Relaxed structures: AgCdAlTe3

In AgCdAlTe3, one Cd atom in 6 was replaced by Na or Ga. All runs used one cell of 36 atoms, in which the atoms and the lattice relaxed.

AgCdAlTe3 (Cm), relaxed in r2SCAN:
{"group": "Cm", "cell": {"a": 14.909, "b": 4.452, "c": 6.473, "beta": 115.7}, "sites": [["Ag", "2a", 0.0004, 0, 0.9981], ["Al", "2a", 0.1601, 0.5, 0.6392], ["Cd", "2a", 0.3288, 0, 0.3231], ["Te", "2a", 0.0023, 0.5, 0.2547], ["Te", "2a", 0.1609, 0, 0.8799], ["Te", "2a", 0.3244, 0.5, 0.5869]]}

Na substituting for Cd in AgCdAlTe3 (Cm), 1 in 6, relaxed in r2SCAN:
36
Lattice="4.6938 6.5651 5.8763 -4.6938 6.5651 -5.8763 -5.6138 0 11.8728" pbc="T T T"
Te -3.206 6.59 -3.532
Cd -3.969 4.451 -1.903
Na -4.033 8.753 -1.704
Ag -0.023 4.397 0.006
Ag -0.023 13.11 0.006
Te -2.766 4.384 0.736
Te -2.647 8.753 0.903
Al -3.376 6.57 2.221
Al -3.376 10.937 2.221
Te 1.488 4.352 2.344
Te 1.482 8.753 2.445
Te -5.993 6.57 2.518
Cd 0.725 6.49 3.973
Cd -6.856 4.367 4.065
Cd -6.855 8.753 4.086
Te -2.265 2.188 4.383
Te -2.074 6.5 4.469
Te -2.074 11.007 4.469
Ag -2.823 8.753 5.866
Ag -2.798 0.047 6.018
Ag -2.798 4.329 6.018
Te -5.542 4.358 6.635
Te 1.928 6.558 6.612
Te -5.544 8.753 6.631
Al -6.266 6.547 8.037
Al 1.181 8.753 8.031
Al -6.266 10.96 8.037
Al -6.239 2.188 8.074
Te -1.423 8.753 8.304
Te -1.299 4.372 8.394
Cd -2.162 6.574 9.942
Te -4.955 2.188 10.331
Te -4.962 6.569 10.3
Te -4.962 10.938 10.3
Ag -5.57 8.753 11.902
Te -0.848 6.583 12.511

Na substituting for Cd in AgCdAlTe3 (Cm), 1 in 6, relaxed in PBEsol:
36
Lattice="4.6572 6.5154 5.8166 -4.6572 6.5154 -5.8166 -5.5374 0 11.7261" pbc="T T T"
Te -3.21 6.553 -3.519
Cd -3.938 4.425 -1.897
Na -3.981 8.687 -1.65
Ag -0.033 4.363 -0.005
Te -2.72 4.353 0.697
Te -2.569 8.687 0.907
Al -3.335 6.514 2.2
Al -3.335 10.86 2.2
Te 1.447 4.306 2.298
Te 1.445 8.687 2.409
Te -5.954 6.524 2.465
Cd 0.719 6.434 3.919
Cd -6.782 4.337 4.007
Cd -6.782 8.687 4.033
Te -2.232 2.172 4.344
Te -2.044 6.444 4.451
Te -2.044 10.931 4.451
Ag 4.625 6.496 5.812
Ag -2.776 8.687 5.792
Ag -2.76 0.054 5.948
Ag -2.76 4.289 5.948
Te -5.454 4.325 6.529
Te 1.938 6.506 6.514
Te -5.448 8.687 6.526
Al -6.191 6.498 7.928
Al 1.182 8.687 7.932
Al -6.164 2.172 7.97
Te -1.421 8.687 8.195
Te -1.297 4.335 8.282
Cd -2.125 6.522 9.823
Te -4.891 2.172 10.233
Te -4.898 6.518 10.198
Te -4.898 10.856 10.198
Ag -5.474 8.687 11.75
Te -0.797 6.534 12.346
Al -1.534 4.361 13.745

Na substituting for Cd in AgCdAlTe3 (Cm), 1 in 6, relaxed in HSE06:
36
Lattice="4.6973 6.567 5.8841 -4.6973 6.567 -5.8841 -5.6223 0 11.8919" pbc="T T T"
Te -3.199 6.587 -3.533
Cd -3.97 4.451 -1.906
Na -4.032 8.756 -1.708
Ag -0.022 4.396 0.011
Ag -0.022 13.116 0.011
Te -2.778 4.386 0.743
Te -2.662 8.756 0.914
Al -3.384 6.57 2.226
Al -3.384 10.942 2.226
Te 1.498 4.358 2.351
Te -5.996 6.572 2.528
Te 1.49 8.756 2.452
Cd 0.728 6.494 3.978
Cd -6.866 4.369 4.072
Cd -6.862 8.756 4.095
Te -2.268 2.189 4.379
Te -2.073 6.501 4.464
Te -2.073 11.011 4.464
Ag -2.826 8.756 5.885
Ag -2.804 0.046 6.029
Ag -2.804 4.332 6.029
Te -5.558 4.358 6.648
Te 1.919 6.559 6.627
Te -5.56 8.756 6.647
Al 1.179 8.756 8.041
Al -6.246 2.189 8.087
Al -6.271 6.547 8.051
Al -6.271 10.965 8.051
Te -1.419 8.756 8.324
Te -1.298 4.373 8.412
Cd -2.169 6.576 9.956
Te -4.958 2.189 10.335
Te -4.967 6.571 10.305
Te -4.967 10.941 10.305
Ag -5.588 8.756 11.923
Te -0.861 6.587 12.532

Ga substituting for Cd in AgCdAlTe3 (Cm), 1 in 6, spin-polarized, relaxed in r2SCAN:
36
Lattice="4.6867 6.662 5.8223 -4.6867 6.662 -5.8223 -5.5421 0 11.7132" pbc="T T T"
Te -3.21 6.711 -3.411
Cd -4.01 4.461 -1.882
Ga -4.016 8.883 -1.858
Ag -0.016 0.009 0.026
Ag -0.016 4.433 0.026
Ag -0.023 8.883 0.011
Te -2.742 4.447 0.707
Te -2.732 8.883 0.737
Al -3.415 2.221 2.101
Al -3.381 6.662 2.142
Al -3.381 11.104 2.142
Te 1.477 4.392 2.411
Te 1.472 8.883 2.406
Te -5.978 6.664 2.451
Cd 0.677 6.642 3.941
Cd -6.789 4.442 3.992
Cd -6.786 8.883 3.996
Te -2.085 2.221 4.316
Te -2.096 6.643 4.378
Te -2.096 11.123 4.378
Ag -2.763 0.033 5.879
Ag -2.763 4.408 5.879
Ag -2.776 8.883 5.851
Te 1.945 6.656 6.529
Te -5.494 4.434 6.562
Te -5.495 8.883 6.565
Al -6.159 2.221 7.975
Al -6.15 6.663 7.972
Al -6.15 11.102 7.972
Te -1.292 4.439 8.273
Te -1.32 8.883 8.256
Cd -2.103 6.662 9.814
Te -4.877 2.221 10.215
Te -4.881 6.655 10.223
Te -4.881 11.11 10.223
Te -0.808 6.669 12.384

Ga substituting for Cd in AgCdAlTe3 (Cm), 1 in 6, spin-polarized, relaxed in PBEsol:
36
Lattice="4.6423 6.6593 5.7176 -4.6423 6.6593 -5.7176 -5.4738 0 11.49" pbc="T T T"
Ag -4.634 6.674 -5.677
Te -3.194 6.717 -3.321
Cd -3.963 4.44 -1.857
Ga -4.023 8.879 -1.845
Ag 0.008 4.425 0.04
Ag -7.364 6.65 0.021
Ag -0.055 8.879 -0.02
Te -2.726 8.879 0.644
Te -2.678 4.434 0.678
Al -3.368 2.22 2.06
Al -3.356 6.65 2.064
Al -3.356 11.108 2.064
Te 1.435 8.879 2.328
Te 1.449 4.382 2.397
Te -5.948 6.656 2.389
Cd -6.709 4.435 3.915
Cd 0.679 6.659 3.86
Cd -6.71 8.879 3.909
Te -2.082 2.22 4.315
Te -2.07 6.667 4.303
Te -2.07 11.091 4.303
Ag -2.722 4.449 5.738
Ag -2.75 8.879 5.738
Te -5.396 4.432 6.429
Te 1.964 6.665 6.396
Te -5.415 8.879 6.437
Al -6.076 2.22 7.815
Al -6.064 6.658 7.827
Al -6.064 11.101 7.827
Te -1.306 4.443 8.107
Te -1.317 8.879 8.096
Cd -2.067 6.664 9.633
Te -4.817 2.22 10.069
Te -4.814 6.646 10.089
Te -4.814 11.112 10.089
Te -0.754 6.667 12.146

Ga substituting for Cd in AgCdAlTe3 (Cm), 1 in 6, spin-polarized, relaxed in HSE06:
36
Lattice="4.6924 6.6649 5.8319 -4.6924 6.6649 -5.8319 -5.5495 0 11.733" pbc="T T T"
Te -3.205 6.712 -3.413
Cd -4.011 4.463 -1.883
Ga -4.024 8.887 -1.864
Ag -0.017 0.008 0.021
Ag -0.017 4.436 0.021
Ag -0.022 8.887 0.012
Te -2.755 4.448 0.715
Te -2.745 8.887 0.745
Al -3.425 2.222 2.105
Al -3.385 6.665 2.147
Al -3.385 11.108 2.147
Te 1.487 4.397 2.418
Te 1.481 8.887 2.418
Te -5.978 6.667 2.463
Cd 0.681 6.645 3.949
Cd -6.796 4.443 3.998
Cd -6.793 8.887 4.002
Te -2.093 2.222 4.314
Te -2.094 6.645 4.375
Te -2.094 11.128 4.375
Ag -2.765 0.029 5.892
Ag -2.765 4.414 5.892
Ag -2.783 8.887 5.858
Te 1.938 6.66 6.546
Te -5.511 4.435 6.578
Te -5.515 8.887 6.58
Al -6.167 2.222 7.99
Al -6.157 6.665 7.985
Al -6.157 11.108 7.985
Te -1.286 4.441 8.295
Te -1.319 8.887 8.274
Cd -2.104 6.665 9.83
Te -4.88 2.222 10.221
Te -4.885 6.66 10.228
Te -4.885 11.113 10.228
Te -0.819 6.673 12.409
